Relaxed structures from a DFT study of an adlayer of NiCp on Ni-terminated δ-Ni2Si(100) (axes b < a < c)

They can include metastable forms and reference structures, such as a clean host or a free molecule. Learned potentials proposed many of the starting structures, and made any amorphous part.

A slab (C40H40Ni80Si36), relaxed in rev-vdW-DF2 with the first 48 atoms held:
196
Lattice="13.1821 0 0 -5.6624 11.904 0 0 0 27.5" pbc="T T F"
Ni -0.02 1.707 6
Ni 10.021 3.691 6
Ni 6.881 5.675 6
Ni 3.74 7.659 6
Ni 0.599 9.643 6
Ni -2.542 11.627 6
Ni 4.464 1.849 6.646
Ni 1.323 3.833 6.646
Ni -1.818 5.817 6.646
Ni 8.223 7.801 6.646
Ni 5.083 9.785 6.646
Ni 1.942 11.769 6.646
Si 8.826 1.8 6.872
Si 5.686 3.784 6.872
Si 2.545 5.768 6.872
Si -0.596 7.752 6.872
Si -3.737 9.736 6.872
Si 6.305 11.72 6.872
Si 2.235 1.8 7.232
Si -0.905 3.784 7.232
Si 9.136 5.768 7.232
Si 5.995 7.752 7.232
Si 2.854 9.736 7.232
Si -0.286 11.72 7.232
Ni 11.055 1.849 7.459
Ni 7.914 3.833 7.459
Ni 4.773 5.817 7.459
Ni 1.632 7.801 7.459
Ni -1.508 9.785 7.459
Ni -4.649 11.769 7.459
Ni 6.571 1.707 8.104
Ni 3.43 3.691 8.104
Ni 0.289 5.675 8.104
Ni -2.851 7.659 8.104
Ni 7.19 9.643 8.104
Ni 4.049 11.627 8.104
Ni 3.47 0.277 8.508
Ni 0.33 2.261 8.508
Ni 10.371 4.245 8.508
Ni 7.23 6.229 8.508
Ni 4.09 8.213 8.508
Ni 0.949 10.197 8.508
Ni 12.169 0.135 9.154
Ni 9.028 2.119 9.154
Ni 5.887 4.103 9.154
Ni 2.747 6.087 9.154
Ni -0.394 8.071 9.154
Ni -3.535 10.055 9.154
Si 7.801 0.182 9.292
Si 1.516 4.161 9.32
Si 8.423 8.119 9.307
Si 5.285 10.106 9.335
Si 4.671 2.17 9.418
Si -1.602 6.147 9.448
Si 1.803 8.075 9.749
Si 1.196 0.167 9.759
Si 11.232 2.159 9.761
Si 8.093 4.116 9.797
Si 4.984 6.083 9.781
Si -1.332 10.072 9.78
Ni 5.556 0.117 9.919
Ni 2.424 2.111 9.904
Ni 9.33 6.074 9.893
Ni 6.189 8.056 9.896
Ni 3.048 10.033 9.91
Ni -0.722 4.091 9.976
Ni 10.111 0.248 10.602
Ni 6.855 2.253 10.634
Ni 3.809 4.167 10.593
Ni 0.586 6.22 10.634
Ni -2.536 8.173 10.581
Ni 7.516 10.212 10.574
Ni 3.771 7.705 10.91
Ni -0.057 1.665 10.991
Ni 10.112 3.803 11.028
Ni 0.614 9.611 10.958
Ni -2.542 11.721 11.027
Ni 6.975 5.759 11.054
Ni 1.263 3.815 11.527
Ni 1.922 11.682 11.485
Ni 8.205 7.867 11.563
Ni 5.1 9.795 11.581
Ni 4.496 1.85 11.729
Ni -1.768 5.927 11.757
Si 8.794 1.707 11.932
Si 2.568 5.733 11.991
Si -3.78 9.758 12.001
Si 2.253 1.798 12.193
Ni 7.979 3.81 12.248
Ni 4.822 5.787 12.209
Si 9.127 5.898 12.183
Si 6.029 7.784 12.214
Si 2.915 9.693 12.25
Ni -1.503 9.796 12.198
Si -0.27 11.707 12.235
Ni 1.691 7.769 12.284
Si 6.23 11.715 12.294
Ni 11.025 1.925 12.366
Si 5.713 3.691 12.407
Si -0.923 3.868 12.368
Ni -4.658 11.779 12.435
Si -0.568 7.744 12.562
Ni 3.317 3.761 12.972
Ni 7.155 9.673 13.014
Ni 3.97 11.622 12.959
Ni 6.71 1.486 13.087
Ni 0.493 5.607 13.131
Ni -2.93 7.845 13.052
Ni 0.298 2.103 13.34
Ni 4.064 7.907 13.317
Ni 0.89 9.966 13.342
Ni 10.224 4.473 13.58
Ni -4.049 10.177 14.24
Ni 5.02 2.663 14.323
H 5.185 5.772 14.416
Ni 7.02 11.808 14.407
Ni 0.613 7.766 14.495
H -1.201 10.284 14.458
H 8.323 2.622 14.64
C 8.821 0.295 14.731
C 5.204 6.84 14.685
C 7.375 0.584 14.808
C 2.841 3.157 14.816
C 2.421 4.524 14.766
H 7.438 7.214 14.778
C 3.37 10.806 14.806
C 9.012 3.395 14.943
C 0.968 4.595 14.85
H 7.67 5.178 14.918
H -2.158 7.833 14.869
H 9.575 1.009 15.038
C 1.621 2.343 14.95
C 0.507 3.207 15.032
H 3.069 5.351 15.034
C -2.108 10.066 15.009
C 2.059 10.159 15.03
C 1.074 11.177 15.028
C 8.662 4.767 15.073
C 6.445 7.461 15.143
C -2.715 8.761 15.092
H 4.307 10.337 15.098
H 1.649 1.331 15.331
C 10.388 3.238 15.297
H 10.937 2.303 15.351
C 4.141 7.469 15.438
H 3.655 2.874 15.519
H 0.535 5.351 15.506
C 9.825 5.465 15.503
H 3.11 7.133 15.522
H 7.115 1.329 15.562
H -0.387 2.937 15.587
C 10.884 4.527 15.64
H 1.979 9.233 15.612
H 0.124 11.088 15.551
H 9.879 6.511 15.769
C -2.842 10.966 15.817
H 3.078 0.105 15.989
H 6.851 3.13 15.989
H -1.312 4.753 16.027
C -3.827 8.887 15.989
C 5.786 3.095 16.222
C 6.128 8.366 16.151
H 6.668 10.854 16.234
H -0.809 6.811 16.253
H 8.699 8.087 16.313
C 4.726 8.382 16.332
C -3.894 10.226 16.44
C 12.104 0.007 16.458
C 0.009 7.511 16.462
H 5.445 0.892 16.725
H 5.453 5.289 16.657
H 6.826 8.969 16.723
C 5.164 4.256 16.836
C 5.158 1.933 16.856
H 1.737 6.08 16.889
H 4.233 11.67 16.915
H 0.951 0.866 17.038
H -1.19 9.349 17.041
C 10.816 0.317 17.067
C -0.128 0.872 17.143
C 1.262 7.045 17.053
C -0.282 8.768 17.146
H 4.189 8.99 17.058
H -4.601 10.612 17.169
C 4.181 2.392 17.729
C 4.191 3.826 17.719
C 1.713 8.001 17.949
C 10.974 1.366 17.951
C -0.819 1.725 17.984
C 0.757 9.066 18.004
H 3.519 1.769 18.33
H 3.538 4.465 18.313
H 10.185 1.822 18.547
H 2.63 7.938 18.533
H -0.376 2.509 18.597
H 0.835 9.956 18.628

A slab (C40H40Ni80Si36), relaxed in rev-vdW-DF2 with the first 48 atoms held:
196
Lattice="13.1821 0 0 -5.6624 11.904 0 0 0 27.5" pbc="T T F"
Ni -0.02 1.707 6
Ni 10.021 3.691 6
Ni 6.881 5.675 6
Ni 3.74 7.659 6
Ni 0.599 9.643 6
Ni -2.542 11.627 6
Ni 4.464 1.849 6.646
Ni 1.323 3.833 6.646
Ni -1.818 5.817 6.646
Ni 8.223 7.801 6.646
Ni 5.083 9.785 6.646
Ni 1.942 11.769 6.646
Si 8.826 1.8 6.872
Si 5.686 3.784 6.872
Si 2.545 5.768 6.872
Si -0.596 7.752 6.872
Si -3.737 9.736 6.872
Si 6.305 11.72 6.872
Si 2.235 1.8 7.232
Si -0.905 3.784 7.232
Si 9.136 5.768 7.232
Si 5.995 7.752 7.232
Si 2.854 9.736 7.232
Si -0.286 11.72 7.232
Ni 11.055 1.849 7.459
Ni 7.914 3.833 7.459
Ni 4.773 5.817 7.459
Ni 1.632 7.801 7.459
Ni -1.508 9.785 7.459
Ni -4.649 11.769 7.459
Ni 6.571 1.707 8.104
Ni 3.43 3.691 8.104
Ni 0.289 5.675 8.104
Ni -2.851 7.659 8.104
Ni 7.19 9.643 8.104
Ni 4.049 11.627 8.104
Ni 3.47 0.277 8.508
Ni 0.33 2.261 8.508
Ni 10.371 4.245 8.508
Ni 7.23 6.229 8.508
Ni 4.09 8.213 8.508
Ni 0.949 10.197 8.508
Ni 12.169 0.135 9.154
Ni 9.028 2.119 9.154
Ni 5.887 4.103 9.154
Ni 2.747 6.087 9.154
Ni -0.394 8.071 9.154
Ni -3.535 10.055 9.154
Si 7.807 0.18 9.315
Si 1.525 4.152 9.346
Si -1.616 6.132 9.315
Si 5.285 10.103 9.347
Si 4.679 2.183 9.385
Si 8.439 8.135 9.385
Si 11.237 2.142 9.747
Si 8.1 4.161 9.706
Si 1.813 8.094 9.746
Si -1.322 10.113 9.706
Si 1.206 0.145 9.802
Si 4.965 6.096 9.803
Ni 5.572 0.135 9.909
Ni 2.434 2.094 9.892
Ni -0.722 4.071 9.941
Ni 9.332 6.087 9.909
Ni 6.193 8.046 9.894
Ni 3.037 10.023 9.941
Ni 10.069 0.242 10.588
Ni 6.901 2.361 10.628
Ni 3.787 4.193 10.569
Ni 0.648 6.195 10.591
Ni -2.521 8.312 10.628
Ni 7.548 10.146 10.569
Ni -0.069 1.731 11.031
Ni 9.945 3.643 11.011
Ni 3.687 7.681 11.03
Ni 0.523 9.594 11.011
Ni 6.924 5.601 11.135
Ni -2.498 11.555 11.133
Ni -1.845 5.732 11.527
Ni 1.914 11.684 11.527
Ni 1.271 3.793 11.578
Ni 5.028 9.741 11.578
Ni 4.501 1.827 11.667
Ni 8.258 7.778 11.667
Si 8.765 1.725 11.932
Si -0.657 7.677 11.934
Si 2.29 1.724 12.134
Si 2.43 5.683 12.117
Si 6.045 7.675 12.137
Si 6.19 11.634 12.11
Si 9.129 5.736 12.177
Si -0.293 11.688 12.177
Si 5.654 3.732 12.348
Si -0.892 3.755 12.306
Ni 4.689 5.8 12.255
Si -3.77 9.685 12.342
Si 2.865 9.707 12.307
Ni -4.733 11.754 12.256
Ni 11.038 1.851 12.407
Ni 1.614 7.803 12.414
Ni 7.935 3.785 12.699
Ni -1.49 9.738 12.696
Ni 3.324 3.653 12.932
Ni 7.081 9.605 12.928
Ni 6.627 1.58 12.975
Ni 0.212 5.721 13.002
Ni -2.796 7.532 12.973
Ni 3.976 11.672 12.997
Ni 10.29 4.138 13.406
Ni 0.864 10.091 13.407
Ni 0.568 2.247 13.518
Ni 4.312 8.188 13.518
Ni 9.165 1.869 14.163
Ni -0.264 7.826 14.167
Ni 5.03 2.799 14.341
Ni 8.786 8.751 14.333
H -0.365 5.118 14.524
H 3.427 11.053 14.513
H 3.899 5.55 14.618
H 7.702 11.506 14.611
C 7.937 4.406 14.701
H 6.988 4.937 14.674
C -1.488 10.366 14.698
H -2.435 10.9 14.665
H 5.571 0.218 14.901
C 0.379 0.636 14.873
H 2.621 0.71 14.855
C 9.218 5.08 14.914
H 9.328 6.167 14.902
C 4.108 6.582 14.88
H 6.35 6.632 14.853
C -0.205 11.036 14.914
C 1.673 1.208 15.027
C 5.408 7.14 15.025
C 9.387 0.051 15.161
H 11.522 1.557 15.161
C -0.585 1.658 15.173
C -0.063 6.014 15.176
H 2.079 7.521 15.176
C 3.156 7.613 15.181
C 1.51 2.562 15.442
C 8.037 3.119 15.362
C 5.26 8.498 15.436
C -1.395 9.08 15.363
C 10.101 4.152 15.525
C 0.673 10.105 15.529
C 0.12 2.822 15.555
H 2.058 5.377 15.607
C 3.873 8.772 15.556
H 5.847 11.321 15.591
H 7.164 2.557 15.68
H 2.302 3.245 15.704
H -2.271 8.521 15.679
H 6.06 9.175 15.691
H 7.293 0.54 15.915
C 9.367 2.965 15.862
H -0.312 3.735 15.941
H 3.78 4.156 15.938
H -2.156 6.508 15.932
C -0.067 8.923 15.867
H 3.45 9.689 15.941
H 7.529 10.101 15.926
H 11.057 4.401 15.969
C 1.113 5.717 16.009
H 1.63 10.35 15.973
C 4.901 11.659 15.994
C 8.317 0.285 16.157
C 4.664 3.577 16.21
C -1.133 6.252 16.173
C 8.412 9.522 16.198
H 3.874 1.442 16.279
H 7.619 7.387 16.27
C 4.646 2.161 16.536
C 8.387 8.108 16.537
H 9.697 2.255 16.617
H 0.257 8.214 16.626
C 5.663 4.18 17.064
H 5.898 5.243 17.099
C -3.773 10.127 17.055
H -3.535 11.19 17.084
C 0.793 5.834 17.334
C 4.581 11.773 17.318
C 8.842 0.214 17.42
C -0.607 6.182 17.436
C 5.635 1.938 17.503
C 9.368 7.888 17.511
C 6.242 3.183 17.836
C -3.204 9.135 17.838
H 5.875 0.971 17.945
H 9.6 6.924 17.962
H 1.468 5.668 18.173
H 5.256 11.606 18.157
H 8.303 0.405 18.348
H -1.146 6.375 18.362
H 7.05 3.321 18.554
H -2.401 9.274 18.561

A slab (C40H40Ni80Si36), relaxed in rev-vdW-DF2 with the first 48 atoms held:
196
Lattice="13.1821 0 0 -5.6624 11.904 0 0 0 27.5" pbc="T T F"
Ni -0.02 1.707 6
Ni 10.021 3.691 6
Ni 6.881 5.675 6
Ni 3.74 7.659 6
Ni 0.599 9.643 6
Ni -2.542 11.627 6
Ni 4.464 1.849 6.646
Ni 1.323 3.833 6.646
Ni -1.818 5.817 6.646
Ni 8.223 7.801 6.646
Ni 5.083 9.785 6.646
Ni 1.942 11.769 6.646
Si 8.826 1.8 6.872
Si 5.686 3.784 6.872
Si 2.545 5.768 6.872
Si -0.596 7.752 6.872
Si -3.737 9.736 6.872
Si 6.305 11.72 6.872
Si 2.235 1.8 7.232
Si -0.905 3.784 7.232
Si 9.136 5.768 7.232
Si 5.995 7.752 7.232
Si 2.854 9.736 7.232
Si -0.286 11.72 7.232
Ni 11.055 1.849 7.459
Ni 7.914 3.833 7.459
Ni 4.773 5.817 7.459
Ni 1.632 7.801 7.459
Ni -1.508 9.785 7.459
Ni -4.649 11.769 7.459
Ni 6.571 1.707 8.104
Ni 3.43 3.691 8.104
Ni 0.289 5.675 8.104
Ni -2.851 7.659 8.104
Ni 7.19 9.643 8.104
Ni 4.049 11.627 8.104
Ni 3.47 0.277 8.508
Ni 0.33 2.261 8.508
Ni 10.371 4.245 8.508
Ni 7.23 6.229 8.508
Ni 4.09 8.213 8.508
Ni 0.949 10.197 8.508
Ni 12.169 0.135 9.154
Ni 9.028 2.119 9.154
Ni 5.887 4.103 9.154
Ni 2.747 6.087 9.154
Ni -0.394 8.071 9.154
Ni -3.535 10.055 9.154
Si 7.807 0.18 9.321
Si 1.527 4.151 9.348
Si -1.615 6.132 9.31
Si 5.283 10.105 9.345
Si 4.681 2.183 9.389
Si 8.44 8.135 9.382
Si 11.235 2.143 9.745
Si 8.101 4.162 9.703
Si -1.321 10.113 9.704
Si 1.208 0.143 9.803
Si 4.965 6.095 9.804
Si 1.815 8.093 9.751
Ni 5.574 0.135 9.915
Ni 2.435 2.093 9.897
Ni -0.721 4.07 9.937
Ni 9.332 6.087 9.905
Ni 6.193 8.047 9.884
Ni 3.037 10.023 9.945
Ni 10.067 0.246 10.593
Ni 6.904 2.366 10.632
Ni 3.788 4.194 10.572
Ni 0.651 6.19 10.586
Ni -2.52 8.313 10.629
Ni 7.546 10.143 10.566
Ni -0.075 1.725 11.027
Ni 9.942 3.64 11.014
Ni 3.698 7.685 11.03
Ni 0.523 9.597 11.01
Ni 6.922 5.598 11.136
Ni -2.491 11.55 11.137
Ni -1.85 5.732 11.52
Ni 1.92 11.681 11.536
Ni 1.271 3.783 11.58
Ni 5.034 9.749 11.577
Ni 4.502 1.824 11.671
Ni 8.262 7.779 11.662
Si 8.765 1.728 11.943
Si -0.656 7.674 11.932
Si 2.29 1.721 12.142
Si 2.432 5.677 12.125
Si 6.048 7.674 12.12
Si 6.194 11.638 12.102
Si 9.126 5.736 12.171
Ni -4.728 11.749 12.247
Si -0.289 11.684 12.186
Si -0.896 3.749 12.296
Ni 4.688 5.802 12.265
Si -3.765 9.681 12.347
Si 2.874 9.708 12.318
Ni 11.036 1.852 12.419
Si 5.655 3.733 12.351
Ni 1.621 7.798 12.396
Ni 7.934 3.793 12.713
Ni -1.482 9.728 12.702
Ni 3.324 3.652 12.931
Ni 7.091 9.602 12.93
Ni 6.629 1.579 12.974
Ni 0.206 5.711 12.983
Ni -2.797 7.528 12.976
Ni 3.983 11.68 13.013
Ni 10.295 4.149 13.406
Ni 0.871 10.076 13.409
Ni 0.542 2.215 13.512
Ni 4.339 8.207 13.517
Ni 9.147 1.887 14.175
Ni -0.218 7.804 14.161
Ni 5.019 2.776 14.33
Ni 8.812 8.775 14.355
H -0.397 5.115 14.498
H 3.462 11.064 14.539
H 7.55 11.486 14.592
C 7.956 4.462 14.703
H 7.015 5.008 14.673
H 4.091 5.565 14.67
C -1.476 10.303 14.715
H -2.431 10.823 14.694
H 6.492 6.773 14.803
H 5.548 0.178 14.91
C 0.274 0.605 14.862
H 2.515 0.575 14.859
C 9.251 5.115 14.917
H 9.386 6.2 14.908
C 4.254 6.611 14.905
C -0.206 10.995 14.925
C 1.59 1.117 15.022
C 5.53 7.234 15.001
H 11.456 1.604 15.144
C 9.375 0.076 15.185
C -0.647 1.665 15.159
C -0.024 5.984 15.151
C 3.266 7.603 15.225
H 2.195 7.466 15.255
C 1.482 2.478 15.437
C 8.035 3.174 15.363
H 2.11 5.312 15.368
C 5.333 8.59 15.398
C -1.357 9.017 15.377
C 0.104 2.798 15.545
C 10.117 4.171 15.526
C 0.694 10.079 15.533
C 3.938 8.799 15.559
H 6.11 9.307 15.611
H 7.153 2.626 15.683
H 2.3 3.128 15.704
H -2.222 8.44 15.691
H 7.242 0.563 15.811
H 5.819 11.381 15.757
C 9.362 2.997 15.865
H -0.29 3.727 15.931
H 3.722 4.135 15.907
C 1.21 5.642 15.874
C -0.024 8.883 15.873
H 3.483 9.7 15.946
H 11.079 4.399 15.967
H 7.617 10.131 15.989
H 1.647 10.342 15.973
C 8.254 0.331 16.116
H -2.045 6.47 16.095
C 4.846 11.717 16.087
H 3.827 1.415 16.207
C 4.603 3.558 16.187
C -1.01 6.188 16.24
C 8.497 9.539 16.241
H 7.673 7.417 16.34
C 4.593 2.135 16.483
H 9.677 2.285 16.625
C 8.456 8.128 16.59
H 0.317 8.175 16.626
C 5.592 4.151 17.058
H 5.825 5.213 17.109
C -3.668 10.135 17.083
H -3.417 11.195 17.107
C 1.002 5.707 17.223
C 8.711 0.3 17.408
C 4.453 11.866 17.389
C 5.574 1.901 17.457
C -0.384 6.06 17.451
C -3.734 7.9 17.551
C 6.17 3.143 17.819
H 5.814 0.926 17.881
C -3.102 9.14 17.863
H 1.74 5.502 17.998
H 9.673 6.936 18.008
H 8.125 0.512 18.3
H 5.085 11.729 18.266
H -0.846 6.216 18.425
H 6.971 3.272 18.545
H -2.288 9.272 18.575

A slab (C40H40Ni80Si36), relaxed in rev-vdW-DF2 with the first 48 atoms held:
196
Lattice="13.1821 0 0 -5.6624 11.904 0 0 0 27.5" pbc="T T F"
Ni -0.02 1.707 6
Ni 10.021 3.691 6
Ni 6.881 5.675 6
Ni 3.74 7.659 6
Ni 0.599 9.643 6
Ni -2.542 11.627 6
Ni 4.464 1.849 6.646
Ni 1.323 3.833 6.646
Ni -1.818 5.817 6.646
Ni 8.223 7.801 6.646
Ni 5.083 9.785 6.646
Ni 1.942 11.769 6.646
Si 8.826 1.8 6.872
Si 5.686 3.784 6.872
Si 2.545 5.768 6.872
Si -0.596 7.752 6.872
Si -3.737 9.736 6.872
Si 6.305 11.72 6.872
Si 2.235 1.8 7.232
Si -0.905 3.784 7.232
Si 9.136 5.768 7.232
Si 5.995 7.752 7.232
Si 2.854 9.736 7.232
Si -0.286 11.72 7.232
Ni 11.055 1.849 7.459
Ni 7.914 3.833 7.459
Ni 4.773 5.817 7.459
Ni 1.632 7.801 7.459
Ni -1.508 9.785 7.459
Ni -4.649 11.769 7.459
Ni 6.571 1.707 8.104
Ni 3.43 3.691 8.104
Ni 0.289 5.675 8.104
Ni -2.851 7.659 8.104
Ni 7.19 9.643 8.104
Ni 4.049 11.627 8.104
Ni 3.47 0.277 8.508
Ni 0.33 2.261 8.508
Ni 10.371 4.245 8.508
Ni 7.23 6.229 8.508
Ni 4.09 8.213 8.508
Ni 0.949 10.197 8.508
Ni 12.169 0.135 9.154
Ni 9.028 2.119 9.154
Ni 5.887 4.103 9.154
Ni 2.747 6.087 9.154
Ni -0.394 8.071 9.154
Ni -3.535 10.055 9.154
Si 7.8 0.179 9.294
Si 1.519 4.158 9.327
Si 8.419 8.123 9.303
Si 4.67 2.168 9.419
Si 5.287 10.113 9.367
Si -1.593 6.148 9.452
Si 1.181 0.147 9.783
Si 11.232 2.149 9.775
Si 8.096 4.116 9.793
Si 4.983 6.084 9.765
Si 1.799 8.078 9.751
Si -1.334 10.067 9.781
Ni 5.551 0.115 9.928
Ni 2.419 2.098 9.902
Ni 9.336 6.076 9.863
Ni 6.185 8.061 9.897
Ni 3.049 10.032 9.919
Ni -0.716 4.091 9.971
Ni 10.101 0.237 10.596
Ni 6.857 2.253 10.633
Ni 3.787 4.155 10.577
Ni 0.614 6.202 10.62
Ni -2.545 8.171 10.572
Ni 7.488 10.196 10.623
Ni 3.772 7.708 10.894
Ni -0.031 1.704 10.976
Ni 10.124 3.825 11.023
Ni 6.991 5.772 11.034
Ni 0.617 9.632 10.95
Ni -2.534 11.712 11.028
Ni 1.284 3.823 11.543
Ni 8.198 7.87 11.55
Ni 1.904 11.691 11.485
Ni 5.093 9.812 11.628
Ni 4.502 1.843 11.733
Ni -1.718 5.947 11.762
Si 8.803 1.729 11.922
Si 2.585 5.752 12.03
Si -3.764 9.739 12.024
Ni 4.836 5.763 12.143
Si 9.152 5.903 12.137
Si 2.263 1.781 12.195
Ni 7.991 3.825 12.238
Si 5.999 7.791 12.214
Ni -1.497 9.779 12.206
Ni 11.046 1.911 12.316
Ni 1.678 7.784 12.256
Si 2.901 9.701 12.267
Si -0.286 11.701 12.264
Si 5.731 3.684 12.392
Si -0.903 3.859 12.356
Ni -4.689 11.76 12.38
Si 6.209 11.687 12.5
Si -0.559 7.768 12.701
Ni 3.928 11.67 12.946
Ni 3.349 3.761 12.968
Ni -2.9 7.813 13.017
Ni 6.729 1.495 13.093
Ni 0.509 5.626 13.133
Ni 7.161 9.582 13.139
Ni 0.326 2.096 13.344
Ni 3.993 7.826 13.305
Ni 0.862 9.976 13.352
Ni 10.269 4.5 13.546
Ni -3.94 10.218 14.195
Ni 5.057 2.692 14.325
H 5.743 5.983 14.307
C 5.607 7.061 14.455
Ni 0.757 7.78 14.533
Ni 7.258 11.86 14.513
H 7.806 7.583 14.56
C 6.788 7.96 14.651
C 8.81 0.364 14.76
C 7.357 0.623 14.839
H 8.328 2.782 14.759
C 2.888 3.148 14.822
C 2.499 4.524 14.759
C 1.044 4.629 14.829
H 7.751 5.391 14.827
C 3.374 10.878 14.785
H -1.629 11.14 14.83
C 1.648 2.358 14.952
C 0.553 3.251 15.002
C 9.033 3.566 14.999
C 8.729 4.958 15.011
H 3.164 5.342 15.016
H -2.032 8.479 15.012
C 2.08 10.202 15.008
H 4.323 10.406 15.016
C 1.077 11.198 15.037
H 9.561 1.085 15.064
C 4.558 7.571 15.306
H 1.666 1.36 15.385
C 10.405 3.398 15.357
C 9.924 5.66 15.353
H 10.92 2.451 15.496
H 3.692 2.833 15.529
H -0.362 3.013 15.535
H 0.636 5.375 15.514
H -3.158 6.732 15.479
C -2.692 9.234 15.458
C -2.354 10.649 15.475
H 0.124 11.071 15.546
H 7.075 1.355 15.597
C -2.231 4.695 15.568
H 3.667 7.027 15.621
H 2.04 9.265 15.577
C 6.407 8.887 15.669
H -1.228 4.918 15.91
H 6.893 3.195 15.964
C 5.085 8.657 16.05
H 7.093 9.575 16.147
C 5.829 3.192 16.198
H -0.659 6.906 16.334
H 5.54 5.416 16.47
C 0.186 7.583 16.5
H 7.609 11.343 16.51
C 12.598 0.315 16.562
C -3.515 8.999 16.619
C -2.948 11.212 16.627
C 5.239 4.406 16.734
H 4.893 11.243 16.653
H 1.925 6.132 16.781
H 4.549 9.18 16.84
H 2.803 0.348 16.937
H 5.45 1.034 16.861
C 5.205 2.092 16.942
H 9.234 8.045 16.918
C 11.205 0.147 16.96
C 1.49 7.112 16.956
H -0.928 9.453 17.123
C -0.028 8.851 17.186
C -0.108 1.451 17.343
C -3.647 10.197 17.327
H 0.915 1.812 17.385
C 4.29 4.064 17.677
C 10.851 1.167 17.816
C 4.263 2.634 17.803
C 2.028 8.075 17.804
C 1.087 9.144 17.945
C 12.02 1.972 18.064
H 9.864 1.329 18.248
H 3.667 4.757 18.243
H 2.996 8.009 18.301
H -4.206 10.335 18.251
H 3.615 2.073 18.476
H 1.235 10.043 18.543
H -1.115 2.834 18.73
